Relaxed structures from a DFT study of interstitial C in Ge (Fd-3m); at the measured lattice

They can include metastable forms, forms that only their symmetry keeps from distorting, and reference structures, such as a clean host or a free molecule. Many lattices were held, and may come from another functional. Learned potentials proposed many of the starting structures, and made any amorphous part.

A supercell with the defect (1 C and 64 Ge atoms), relaxed in r2SCAN:
65
Lattice="-11.3141 0.0001 0 -0.0001 11.3155 0 0 0 -11.3156" pbc="T T T"
Ge -10.734 0.962 -10.773
Ge -4.952 0.716 -10.611
Ge -7.734 3.565 -10.584
Ge -2.165 3.601 -10.565
Ge -10.6 6.319 -10.599
Ge -5.005 6.359 -10.582
Ge -7.816 9.216 -10.623
Ge -2.231 9.017 -10.5
Ge -9.338 10.664 -9.335
Ge -6.367 2.112 -9.181
Ge -0.748 2.195 -9.165
Ge -9.179 4.936 -9.169
Ge -3.577 4.989 -9.153
Ge -6.396 7.814 -9.19
Ge -3.54 10.625 -9.19
Ge -0.695 7.694 -9.141
Ge -7.834 0.676 -7.834
Ge -2.119 0.715 -7.779
Ge -10.606 3.524 -7.758
Ge -4.968 3.524 -7.761
Ge -7.783 6.376 -7.771
Ge -10.616 9.209 -7.815
Ge -4.958 9.203 -7.771
Ge -2.149 6.359 -7.725
Ge -9.19 2.094 -6.37
Ge -3.546 2.113 -6.362
Ge -0.698 4.943 -6.392
Ge -6.369 4.957 -6.36
Ge -9.187 7.818 -6.385
Ge -6.369 10.62 -6.362
Ge -0.709 10.603 -6.375
Ge -3.538 7.814 -6.332
Ge -7.767 3.507 -4.963
Ge -2.146 3.565 -4.994
Ge -10.581 6.329 -5.019
Ge -10.624 0.701 -4.949
Ge -4.898 0.677 -4.899
Ge -4.959 6.377 -4.947
Ge -7.797 9.222 -4.932
Ge -2.107 9.217 -4.913
Ge -0.683 2.216 -3.618
Ge -9.157 4.967 -3.573
Ge -0.725 7.659 -3.623
Ge -6.36 2.094 -3.54
Ge -3.561 4.936 -3.55
Ge -6.344 7.818 -3.541
Ge -9.233 10.617 -3.496
Ge -3.399 10.664 -3.394
Ge -10.473 8.893 -2.251
Ge -10.57 3.567 -2.158
Ge -7.78 0.7 -2.105
Ge -4.973 3.524 -2.123
Ge -7.709 6.327 -2.148
Ge -2.131 6.318 -2.129
Ge -4.915 9.209 -2.112
Ge -1.964 0.961 -1.998
C -0.421 0.414 -0.999
Ge -9.109 2.215 -0.732
Ge -3.566 2.197 -0.667
Ge -6.336 4.943 -0.716
Ge -0.701 4.925 -0.712
Ge -9.101 7.657 -0.688
Ge -3.589 7.693 -0.72
Ge -0.671 9.928 -0.738
Ge -6.354 10.603 -0.704

A supercell with the defect (1 C and 64 Ge atoms), relaxed in HSE06:
65
Lattice="-11.3141 0.0001 0 -0.0001 11.3155 0 0 0 -11.3156" pbc="T T T"
Ge -10.742 0.961 -10.777
Ge -4.955 0.713 -10.611
Ge -7.735 3.564 -10.588
Ge -2.169 3.601 -10.562
Ge -10.606 6.319 -10.601
Ge -5.007 6.363 -10.584
Ge -7.82 9.215 -10.622
Ge -2.234 9.015 -10.497
Ge -9.342 10.669 -9.338
Ge -6.366 2.115 -9.184
Ge -0.749 2.194 -9.164
Ge -9.18 4.939 -9.175
Ge -3.576 4.996 -9.154
Ge -6.397 7.815 -9.191
Ge -3.539 10.626 -9.191
Ge -0.695 7.697 -9.139
Ge -7.835 0.68 -7.836
Ge -2.119 0.712 -7.776
Ge -10.606 3.527 -7.762
Ge -4.964 3.525 -7.765
Ge -7.782 6.374 -7.772
Ge -10.614 9.209 -7.814
Ge -4.956 9.202 -7.773
Ge -2.147 6.362 -7.723
Ge -9.192 2.098 -6.369
Ge -3.543 2.116 -6.363
Ge -0.7 4.943 -6.392
Ge -6.368 4.954 -6.361
Ge -9.185 7.817 -6.385
Ge -6.366 10.622 -6.364
Ge -0.708 10.601 -6.371
Ge -3.538 7.815 -6.331
Ge -7.77 3.51 -4.96
Ge -2.142 3.564 -4.993
Ge -10.581 6.328 -5.021
Ge -10.624 0.702 -4.947
Ge -4.896 0.682 -4.897
Ge -4.958 6.374 -4.947
Ge -7.794 9.222 -4.935
Ge -2.108 9.216 -4.908
Ge -0.686 2.211 -3.615
Ge -9.162 4.966 -3.568
Ge -0.725 7.656 -3.622
Ge -6.36 2.098 -3.538
Ge -3.555 4.939 -3.549
Ge -6.345 7.817 -3.543
Ge -9.232 10.618 -3.497
Ge -3.395 10.671 -3.39
Ge -10.467 8.889 -2.257
Ge -10.574 3.561 -2.155
Ge -7.781 0.701 -2.106
Ge -4.969 3.527 -2.124
Ge -7.708 6.325 -2.148
Ge -2.129 6.318 -2.123
Ge -4.916 9.21 -2.115
Ge -1.959 0.96 -1.989
C -0.414 0.402 -1.005
Ge -9.112 2.211 -0.729
Ge -3.568 2.195 -0.665
Ge -6.337 4.943 -0.715
Ge -0.704 4.922 -0.71
Ge -9.103 7.653 -0.689
Ge -3.59 7.697 -0.72
Ge -0.669 9.924 -0.739
Ge -6.358 10.601 -0.707

A supercell with the defect (1 C and 64 Ge atoms), relaxed in PBEsol:
65
Lattice="-11.3141 0.0001 0 -0.0001 11.3155 0 0 0 -11.3156" pbc="T T T"
Ge -10.743 0.971 -10.772
Ge -4.952 0.711 -10.615
Ge -7.734 3.558 -10.582
Ge -2.177 3.617 -10.554
Ge -10.605 6.317 -10.605
Ge -5.019 6.366 -10.579
Ge -7.826 9.222 -10.618
Ge -2.234 9.011 -10.496
Ge -9.353 10.671 -9.34
Ge -6.364 2.108 -9.184
Ge -0.757 2.207 -9.163
Ge -9.179 4.939 -9.177
Ge -6.404 7.823 -9.189
Ge -3.538 10.627 -9.193
Ge -3.587 5.008 -9.145
Ge -0.693 7.688 -9.138
Ge -7.838 0.672 -7.839
Ge -2.115 0.71 -7.778
Ge -10.605 3.529 -7.76
Ge -4.964 3.519 -7.765
Ge -7.781 6.371 -7.773
Ge -10.611 9.201 -7.815
Ge -4.955 9.202 -7.773
Ge -2.153 6.365 -7.712
Ge -9.185 2.099 -6.377
Ge -3.543 2.11 -6.366
Ge -0.698 4.944 -6.389
Ge -6.366 4.952 -6.363
Ge -9.183 7.814 -6.384
Ge -6.364 10.623 -6.368
Ge -0.706 10.595 -6.375
Ge -3.539 7.823 -6.323
Ge -10.618 0.7 -4.96
Ge -7.77 3.51 -4.962
Ge -2.148 3.558 -4.993
Ge -10.584 6.33 -5.016
Ge -4.895 0.676 -4.897
Ge -4.958 6.372 -4.948
Ge -7.791 9.219 -4.938
Ge -2.112 9.225 -4.902
Ge -0.68 2.206 -3.623
Ge -3.554 4.939 -3.551
Ge -9.162 4.966 -3.57
Ge -0.728 7.665 -3.621
Ge -6.354 2.101 -3.545
Ge -6.346 7.813 -3.544
Ge -9.22 10.627 -3.509
Ge -3.398 10.675 -3.382
Ge -10.453 8.898 -2.267
Ge -10.571 3.553 -2.157
Ge -7.768 0.699 -2.112
Ge -4.97 3.528 -2.124
Ge -7.711 6.323 -2.148
Ge -2.125 6.315 -2.124
Ge -4.915 9.202 -2.118
Ge -1.966 0.968 -1.99
C -0.443 0.412 -0.977
Ge -9.102 2.206 -0.736
Ge -3.567 2.208 -0.658
Ge -6.338 4.943 -0.717
Ge -0.701 4.914 -0.712
Ge -9.1 7.657 -0.686
Ge -3.59 7.688 -0.724
Ge -0.662 9.908 -0.735
Ge -6.354 10.594 -0.708

A supercell with the defect (1 C and 64 Ge atoms), relaxed in RPBE:
65
Lattice="-11.3141 0.0001 0 -0.0001 11.3155 0 0 0 -11.3156" pbc="T T T"
Ge -10.744 0.96 -10.777
Ge -4.962 0.712 -10.61
Ge -7.729 3.573 -10.578
Ge -10.613 6.316 -10.603
Ge -5.017 6.373 -10.58
Ge -7.831 9.225 -10.618
Ge -2.182 3.619 -10.548
Ge -2.23 9.037 -10.5
Ge -9.357 10.678 -9.343
Ge -6.372 2.111 -9.178
Ge -0.765 2.194 -9.168
Ge -9.183 4.943 -9.171
Ge -6.409 7.825 -9.188
Ge -3.545 10.634 -9.186
Ge -3.592 5.013 -9.139
Ge -0.698 7.699 -9.143
Ge -7.841 0.666 -7.838
Ge -2.121 0.711 -7.769
Ge -10.602 3.513 -7.769
Ge -4.967 3.519 -7.762
Ge -7.784 6.375 -7.767
Ge -10.61 9.205 -7.818
Ge -4.956 9.2 -7.772
Ge -2.152 6.372 -7.713
Ge -9.187 2.09 -6.371
Ge -3.549 2.112 -6.358
Ge -0.695 4.937 -6.404
Ge -6.37 4.952 -6.36
Ge -9.181 7.825 -6.38
Ge -6.365 10.622 -6.367
Ge -0.707 10.593 -6.374
Ge -3.54 7.825 -6.318
Ge -10.628 0.701 -4.953
Ge -7.772 3.508 -4.959
Ge -2.152 3.573 -4.998
Ge -10.58 6.325 -5.03
Ge -4.895 0.67 -4.894
Ge -4.964 6.376 -4.946
Ge -7.801 9.239 -4.928
Ge -2.113 9.228 -4.897
Ge -0.691 2.215 -3.626
Ge -9.163 4.968 -3.569
Ge -0.735 7.647 -3.631
Ge -6.36 2.092 -3.543
Ge -3.56 4.944 -3.546
Ge -6.35 7.825 -3.546
Ge -9.243 10.63 -3.486
Ge -3.393 10.681 -3.377
Ge -10.446 8.861 -2.276
Ge -10.57 3.551 -2.158
Ge -7.698 6.318 -2.152
Ge -7.775 0.7 -2.102
Ge -4.96 3.512 -2.127
Ge -2.127 6.314 -2.117
Ge -4.911 9.206 -2.119
Ge -1.961 0.958 -1.988
C -0.356 0.406 -1.064
Ge -0.646 9.911 -0.754
Ge -9.099 2.215 -0.724
Ge -6.323 4.936 -0.72
Ge -0.702 4.908 -0.711
Ge -9.091 7.641 -0.679
Ge -3.585 7.699 -0.718
Ge -6.355 10.592 -0.707
Ge -3.563 2.194 -0.649
